Relaxed point defects in Cd2STe (P-4m2)

Each is one defect in a periodic cell, named by the atoms that it adds and removes. Nearby atoms may have rearranged, and its site needn't be the most stable one. Unless it was free, the lattice is the bulk crystal's, which may come from another functional.

Cd in place of one Te atom (Cd25S12Te11, charge +2), relaxed in r2SCAN+rVV10:
48
Lattice="-4.3879 -8.7758 -6.136 4.3879 -8.7758 6.136 -8.7758 4.3879 6.136" pbc="T T T"
Te -2.217 -10.727 -3.061
Te -6.443 -6.621 -3.086
Cd -3.5 -6.588 -2.411
Cd -2.215 -13.017 -1.459
Cd -6.563 -4.373 -1.368
Cd -6.61 -8.843 -1.289
Cd -2.091 -8.706 -1.154
Cd -2.118 -4.454 -1.15
S -4.345 -13.143 -0.025
S -4.397 -8.749 0.033
S -8.79 -4.428 -0.049
S 0.061 -8.762 0.115
S -4.412 -4.393 0.051
S 0.055 -4.382 0.101
Cd -0.31 -15.362 0.813
Cd -8.532 -2.204 1.05
Cd -4.383 -10.989 1.36
Cd 0.013 -10.987 1.429
Cd -8.794 -6.593 1.372
Cd -4.413 -6.579 1.432
Cd -4.512 -2.181 1.439
Cd -0.073 -2.179 1.441
Cd 0.051 -6.569 1.466
Te -6.585 -10.957 3.044
Te -2.2 -10.955 3.087
Te -6.62 -6.551 3.083
Te -2.196 -6.553 3.087
Te -6.76 -2.203 3.136
Te -2.284 -2.213 3.103
Te 2.245 -6.586 3.164
Cd -6.571 -13.175 4.692
Cd 2.147 -8.921 4.706
Cd -6.546 -8.765 4.725
Cd -2.162 -8.736 4.783
Cd -6.567 -4.418 4.839
Cd -2.2 -4.396 4.84
Cd -6.593 0.034 4.799
S 0.02 -8.818 6.145
S -8.765 -8.697 6.059
S -4.395 -8.746 6.122
S -4.394 -4.394 6.176
S -4.417 0.015 6.155
Cd 0.054 -6.579 7.382
Cd -4.323 -6.565 7.53
Cd -4.409 -2.188 7.49
Te -6.534 -6.808 9.222
Te -2.075 -6.611 9.164
S -4.379 -4.479 12.19

Cd in place of one Te atom (Cd25S12Te11, charge +1, atomic moments summing to 0.4 μB), relaxed in r2SCAN+rVV10:
48
Lattice="-4.3879 -8.7758 -6.136 4.3879 -8.7758 6.136 -8.7758 4.3879 6.136" pbc="T T T"
Te -6.288 -6.604 -3.141
Cd -2.252 -6.558 -3.058
Te -2.245 -10.669 -2.988
Cd -2.238 -13.02 -1.418
Cd -6.556 -4.423 -1.401
Cd -6.626 -8.745 -1.347
Cd -2.205 -8.612 -1.029
Cd -2.205 -4.535 -1.008
S -8.802 -4.459 -0.114
S -4.378 -13.156 0.001
S -4.473 -8.753 0.088
S -4.472 -4.383 0.109
S 0.029 -8.771 0.153
S 0.041 -4.367 0.152
Cd 0.12 -15.384 1.008
Cd -8.954 -2.226 1.065
Cd -4.392 -10.996 1.385
Cd 0.039 -11.027 1.43
Cd -8.876 -6.578 1.35
Cd -4.458 -6.577 1.461
Cd 0.036 -6.572 1.497
Cd -4.592 -2.167 1.457
Cd -0.086 -2.144 1.473
Te -6.928 -2.187 3.049
Te 2.243 -11.278 3.143
Te -6.611 -10.974 3.055
Te -2.19 -10.96 3.09
Te -2.22 -6.556 3.118
Te -6.696 -6.52 3.076
Te -2.338 -2.196 3.118
Te 2.234 -6.589 3.183
Cd -6.605 -13.242 4.664
Cd 2.145 -8.94 4.724
Cd -6.591 -8.742 4.708
Cd -2.167 -8.762 4.809
Cd -6.637 -4.351 4.813
Cd -6.651 0.012 4.772
Cd -2.233 -4.38 4.864
S -8.788 -8.715 6.055
S -4.422 -8.738 6.075
S -4.454 0.025 6.123
S 0.015 -8.811 6.159
S -4.459 -4.384 6.172
Cd -4.372 -6.583 7.506
Cd 0.193 -6.586 7.472
Cd -4.429 -2.165 7.483
Te -2.088 -6.646 9.103
S -4.393 -4.493 12.176

One interstitial Cd atom (Cd49S24Te24, charge +2), relaxed in r2SCAN+rVV10:
97
Lattice="8.7758 0 -12.272 4.3879 13.1637 -6.136 8.7758 4.3879 12.272" pbc="T T T"
S 13.165 13.167 -18.261
Te 10.992 11.003 -15.344
Cd 13.161 13.165 -15.337
Cd 10.994 8.778 -13.588
Cd 10.709 13.164 -13.473
Cd 15.609 13.161 -13.473
S 13.159 13.16 -12.41
S 8.793 8.814 -12.282
S 13.166 8.771 -12.259
Cd 8.787 2.453 -11.068
Cd 8.801 6.649 -10.915
Cd 13.198 6.567 -10.906
Cd 13.17 10.976 -10.948
Cd 17.592 15.425 -10.865
Cd 8.746 10.93 -10.841
Te 6.611 2.16 -9.209
Te 10.954 2.161 -9.212
Te 6.599 6.512 -9.229
Te 10.988 6.555 -9.207
Te 10.992 10.966 -9.212
Te 15.35 10.987 -9.221
Te 15.349 15.323 -9.228
Te 6.544 10.969 -9.15
Cd 10.95 4.392 -7.46
Cd 6.645 8.712 -7.535
Cd 10.989 8.762 -7.49
Cd 15.345 8.789 -7.497
Cd 10.984 13.159 -7.493
Cd 15.344 13.158 -7.469
Cd 6.597 4.377 -7.445
Cd 6.577 13.166 -7.441
S 13.149 4.384 -6.154
S 4.396 4.338 -6.142
S 8.775 4.384 -6.124
S 8.788 8.774 -6.136
S 13.167 8.77 -6.135
S 8.781 13.16 -6.143
S 13.153 13.167 -6.13
S 17.541 13.169 -6.121
Cd 4.389 10.714 -4.937
Cd 8.777 2.181 -4.812
Cd 4.395 6.503 -4.773
Cd 8.8 6.587 -4.773
Cd 13.181 6.576 -4.795
Cd 8.791 10.975 -4.821
Cd 13.13 10.967 -4.802
Cd 17.523 10.955 -4.799
Cd 13.169 15.356 -4.782
Cd 17.527 15.373 -4.821
Cd 4.348 2.223 -4.702
Te 6.595 2.183 -3.081
Te 6.589 6.594 -3.072
Te 10.992 6.568 -3.069
Te 15.367 6.558 -3.055
Te 6.554 10.996 -3.07
Te 10.943 10.95 -3.063
Te 15.329 10.999 -3.092
Te 19.734 11.03 -3.099
Te 15.374 15.356 -3.066
Cd 2.258 4.446 -1.4
Cd 6.601 4.387 -1.355
Cd 10.941 4.36 -1.377
Cd 15.293 8.797 -1.415
Cd 11.037 13.163 -1.382
Cd 15.366 4.394 -1.308
Cd 6.563 8.756 -1.325
Cd 10.975 8.755 -1.348
Cd 15.371 13.165 -1.349
S 17.55 8.913 -0.116
S 4.399 4.383 -0.001
S 8.779 4.38 0.004
S 13.15 4.379 -0.021
S 8.765 8.766 -0.024
S 13.165 8.761 0.009
S 13.193 13.165 0.004
S 8.915 13.166 0.11
Cd 4.419 2.181 1.31
Cd 8.808 6.576 1.339
Cd 13.153 6.555 1.308
Cd 13.175 10.97 1.331
Cd 13.168 15.354 1.343
Cd 8.797 10.898 1.388
Te 6.571 2.205 3.067
Te 6.618 6.59 3.065
Te 11.003 6.578 3.066
Te 10.998 10.928 3.066
Te 11.01 15.371 3.112
Cd 10.896 13.128 4.741
Cd 6.57 4.402 4.78
Cd 10.886 4.386 4.768
Cd 10.962 8.756 4.804
S 13.164 13.019 6.026
S 8.767 8.774 6.127
S 8.741 4.387 6.151
S 13.018 4.383 6.246
Cd 8.765 6.592 7.475
Te 10.918 6.581 9.253

One Cd vacancy (Cd47S24Te24, charge -2), relaxed in r2SCAN+rVV10:
95
Lattice="8.7758 0 -12.272 4.3879 13.1637 -6.136 8.7758 4.3879 12.272" pbc="T T T"
S 13.15 13.142 -18.286
Te 10.975 10.993 -15.329
Cd 15.348 13.334 -13.767
Cd 10.958 8.78 -13.654
Cd 10.949 13.34 -13.747
S 13.158 8.771 -12.285
S 13.155 13.174 -12.328
S 8.774 4.409 -12.156
Cd 8.768 6.608 -10.985
Cd 13.149 11.005 -10.985
Cd 17.54 15.357 -10.955
Cd 13.127 6.571 -10.934
Cd 8.777 11.016 -10.944
Te 10.585 2.194 -9.454
Te 6.958 2.197 -9.428
Te 6.596 6.554 -9.195
Te 10.951 6.563 -9.201
Te 10.978 10.977 -9.215
Te 15.341 10.971 -9.227
Cd 6.549 4.213 -7.601
Cd 10.964 4.215 -7.628
Cd 6.568 8.764 -7.518
Cd 10.969 8.761 -7.501
Cd 15.356 8.772 -7.499
Cd 10.916 13.17 -7.478
Cd 15.344 13.173 -7.5
Cd 6.455 13.149 -7.396
S 8.766 4.376 -6.195
S 13.135 4.379 -6.183
S 13.143 13.164 -6.151
S 8.766 8.771 -6.147
S 13.167 8.771 -6.138
S 8.743 13.16 -6.135
S 17.542 13.167 -6.149
Cd 4.348 2.19 -4.771
Cd 8.766 2.195 -4.847
Cd 4.392 6.537 -4.803
Cd 8.775 6.538 -4.839
Cd 13.182 6.554 -4.791
Cd 4.369 10.939 -4.85
Cd 8.728 10.966 -4.79
Cd 13.158 10.969 -4.788
Cd 17.557 10.976 -4.779
Cd 13.12 15.36 -4.79
Cd 17.575 15.368 -4.782
Te 6.584 2.191 -3.084
Te 10.951 2.206 -3.083
Te 2.203 6.548 -3.072
Te 6.593 6.562 -3.078
Te 10.961 6.575 -3.084
Te 15.353 10.946 -3.071
Te 6.547 10.982 -3.06
Te 10.951 10.955 -3.076
Te 15.336 15.365 -3.089
Te 2.18 2.185 -3.024
Te 15.348 6.575 -3.033
Cd 6.587 8.78 -1.369
Cd 10.959 13.171 -1.372
Cd 15.351 13.162 -1.375
Cd 2.08 4.385 -1.262
Cd 6.544 4.374 -1.336
Cd 11.003 4.393 -1.329
Cd 15.462 4.382 -1.263
Cd 11.017 8.759 -1.336
Cd 15.471 8.771 -1.263
S 8.743 13.174 -0.054
S 4.365 4.377 -0.001
S 8.772 4.389 -0.014
S 13.181 4.395 0.008
S 8.789 8.77 -0.012
S 13.19 8.766 0.005
S 13.153 13.162 -0.015
S 17.539 13.219 -0.022
Cd 8.759 10.99 1.305
Cd 13.198 10.959 1.348
Cd 4.183 2.185 1.435
Cd 8.813 6.581 1.351
Cd 13.369 6.581 1.448
Cd 13.16 15.352 1.357
Te 6.508 2.193 3.031
Te 6.588 6.578 3.045
Te 11.036 6.579 3.035
Te 10.955 10.964 3.036
Te 10.949 15.382 3.053
Te 15.361 15.381 3.059
Cd 6.57 4.375 4.771
Cd 10.961 4.403 4.777
Cd 10.958 8.763 4.771
Cd 10.961 13.169 4.753
S 8.764 4.391 6.131
S 13.168 4.417 6.098
S 13.16 8.745 6.104
S 8.768 8.771 6.137
S 13.147 13.107 6.112
Cd 8.769 6.578 7.527
